Relaxed point defects in SeCs2Br6 (Fm-3m)

Each is one defect in a periodic cell, named by the atoms that it adds and removes. Nearby atoms may have rearranged, and its site needn't be the most stable one. Unless it was free, the lattice is the bulk crystal's, which may come from another functional.

One interstitial H atom (Br36Cs12HSe6, charge +1), relaxed in r2SCAN+rVV10:
55
Lattice="10.6799 -5.34 5.34 10.6799 5.34 -5.34 5.34 10.6799 5.34" pbc="T T T"
Se 10.61 5.339 -5.245
Br 10.683 5.341 -2.679
Cs 7.981 2.634 -2.616
Cs 13.283 8.157 -2.644
Br 18.484 5.335 -0.113
Br 18.843 -0.013 0.042
Br 10.637 2.541 0.017
Br 15.954 2.737 -0.015
Br 5.344 2.808 -0.012
Br 13.335 5.319 -0.004
Br 7.938 5.377 -0.02
Br 15.922 7.904 -0.022
Br 10.665 8.133 -0.006
Br 13.248 10.737 0.01
Br 2.796 0.015 0.107
Se 15.898 5.328 0.059
Br 16.033 13.441 0.066
H 3.883 0.008 1.424
Br 5.191 0.009 2.523
Br 15.953 5.338 2.502
Br 10.63 -0.054 2.606
Cs 8 2.699 2.645
Br 5.353 5.379 2.578
Br 21.377 10.645 2.606
Br 10.644 10.71 2.585
Cs 13.374 -2.623 2.669
Br 16.042 0.046 2.726
Cs 13.266 2.61 2.672
Cs 18.709 2.722 2.695
Br 21.319 5.395 2.737
Cs 8.019 7.99 2.663
Cs 13.274 8.038 2.678
Cs 18.666 8.024 2.655
Cs 18.643 13.204 2.719
Br 10.66 5.318 2.754
Br 15.959 10.623 2.757
Br 13.435 0.022 5.32
Se 16.033 0.048 5.32
Br 16.02 2.649 5.324
Br 10.649 2.712 5.332
Br 8.073 5.308 5.346
Se 10.665 5.299 5.337
Br 13.262 5.304 5.315
Br 18.742 5.384 5.339
Se 21.339 5.391 5.337
Br 15.987 8.031 5.334
Br 21.362 7.98 5.341
Br 10.665 -2.753 5.395
Br 10.649 7.888 5.355
Br 13.388 10.645 5.368
Se 15.973 10.627 5.354
Br 18.568 10.632 5.354
Cs 13.376 2.66 7.977
Cs 13.334 7.957 7.973
Br 16.112 5.339 8.189

One interstitial H atom (Br36Cs12HSe6, charge -1), loosely relaxed in r2SCAN+rVV10:
55
Lattice="10.6799 -5.34 5.34 10.6799 5.34 -5.34 5.34 10.6799 5.34" pbc="T T T"
Cs 13.373 2.707 -2.68
Cs 7.983 2.773 -2.734
Br 10.689 5.363 -2.745
Cs 13.35 8.017 -2.666
H 1.541 0.021 0.012
Br 3.241 0.022 0.027
Br 8.069 0.01 0.009
Se 10.657 0.013 0.006
Br 13.263 0.016 0.007
Br 17.913 0.025 0.003
Se 21.241 0.023 0.017
Br 10.649 2.603 -0.005
Br 5.379 2.834 0.035
Br 16.032 2.816 0.033
Br 13.415 5.345 0.022
Br 7.923 5.41 0.045
Br 10.671 8.042 -0.022
Br 13.261 10.683 -0.028
Br 16.043 13.465 0.018
Se 16.004 5.364 0.054
Br 18.597 5.379 0.051
Br 15.992 8.012 0.052
Br 21.361 10.672 2.545
Br 10.659 0.004 2.601
Cs 18.702 2.633 2.639
Br 10.717 10.693 2.55
Cs 7.988 -2.731 2.748
Cs 13.379 -2.671 2.721
Cs 7.992 2.701 2.701
Cs 13.323 2.675 2.693
Br 10.653 5.311 2.69
Br 21.341 5.348 2.72
Br 5.335 5.401 2.681
Br 16.001 5.353 2.662
Cs 8.018 8.048 2.702
Cs 13.328 8.003 2.659
Cs 18.66 8.016 2.689
Br 5.362 0.022 2.829
Br 16.008 0.043 2.836
Br 15.99 10.705 2.758
Se 10.661 5.313 5.336
Br 13.255 5.318 5.327
Br 18.756 5.332 5.346
Se 21.349 5.338 5.319
Br 10.698 7.881 5.34
Br 21.348 7.891 5.339
Br 10.677 -2.734 5.35
Br 13.419 0.037 5.398
Se 16.015 0.067 5.393
Br 10.66 2.707 5.351
Br 16.005 2.664 5.378
Br 8.074 5.339 5.351
Br 16.001 8.1 5.357
Cs 13.363 2.744 8.088
Br 16.035 5.364 8.115

One interstitial H atom (Br36Cs12HSe6, atomic moments summing to 0.7 μB), relaxed in r2SCAN+rVV10:
55
Lattice="10.6799 -5.34 5.34 10.6799 5.34 -5.34 5.34 10.6799 5.34" pbc="T T T"
Br 10.641 5.352 -2.755
Cs 7.978 2.7 -2.663
Cs 13.349 2.676 -2.647
Cs 13.344 8.036 -2.646
H 1.653 0.023 0.015
Br 3.181 0.025 0.013
Br 8.069 0.01 0.018
Se 10.657 0.015 0.012
Br 13.254 0.019 0.009
Br 18.348 0.012 0.022
Se 21.131 0.02 0.016
Br 10.654 2.607 0.002
Br 5.387 2.81 0.036
Br 15.996 2.783 0.036
Br 7.921 5.399 0.02
Br 13.412 5.358 0.009
Se 16.009 5.364 0.044
Br 18.595 5.364 0.045
Br 16.004 7.964 0.027
Br 10.681 8.087 0.004
Br 13.261 10.701 -0.022
Br 15.981 13.47 0.022
Br 10.663 0.003 2.606
Br 5.342 5.373 2.631
Br 15.997 5.353 2.636
Br 10.726 10.681 2.567
Br 21.334 10.674 2.584
Cs 7.98 -2.666 2.694
Cs 13.352 -2.641 2.678
Cs 8.009 2.692 2.696
Cs 13.318 2.679 2.686
Cs 18.668 2.688 2.688
Br 10.664 5.345 2.744
Br 21.335 5.353 2.738
Cs 8.005 8.024 2.681
Cs 13.347 8.013 2.675
Cs 18.658 8.025 2.691
Br 5.373 0.029 2.805
Br 15.987 0.042 2.792
Br 15.993 10.707 2.761
Br 10.633 -2.75 5.35
Se 10.668 5.326 5.344
Br 13.254 5.326 5.346
Se 21.353 5.345 5.327
Br 8.071 5.359 5.349
Br 10.712 7.906 5.339
Br 21.325 7.927 5.335
Br 13.417 0.006 5.381
Se 16.014 0.051 5.375
Br 15.996 2.64 5.367
Br 10.657 2.734 5.355
Br 18.756 5.336 5.371
Br 16.004 8.101 5.363
Cs 13.328 2.689 8.027
Br 15.975 5.367 8.126
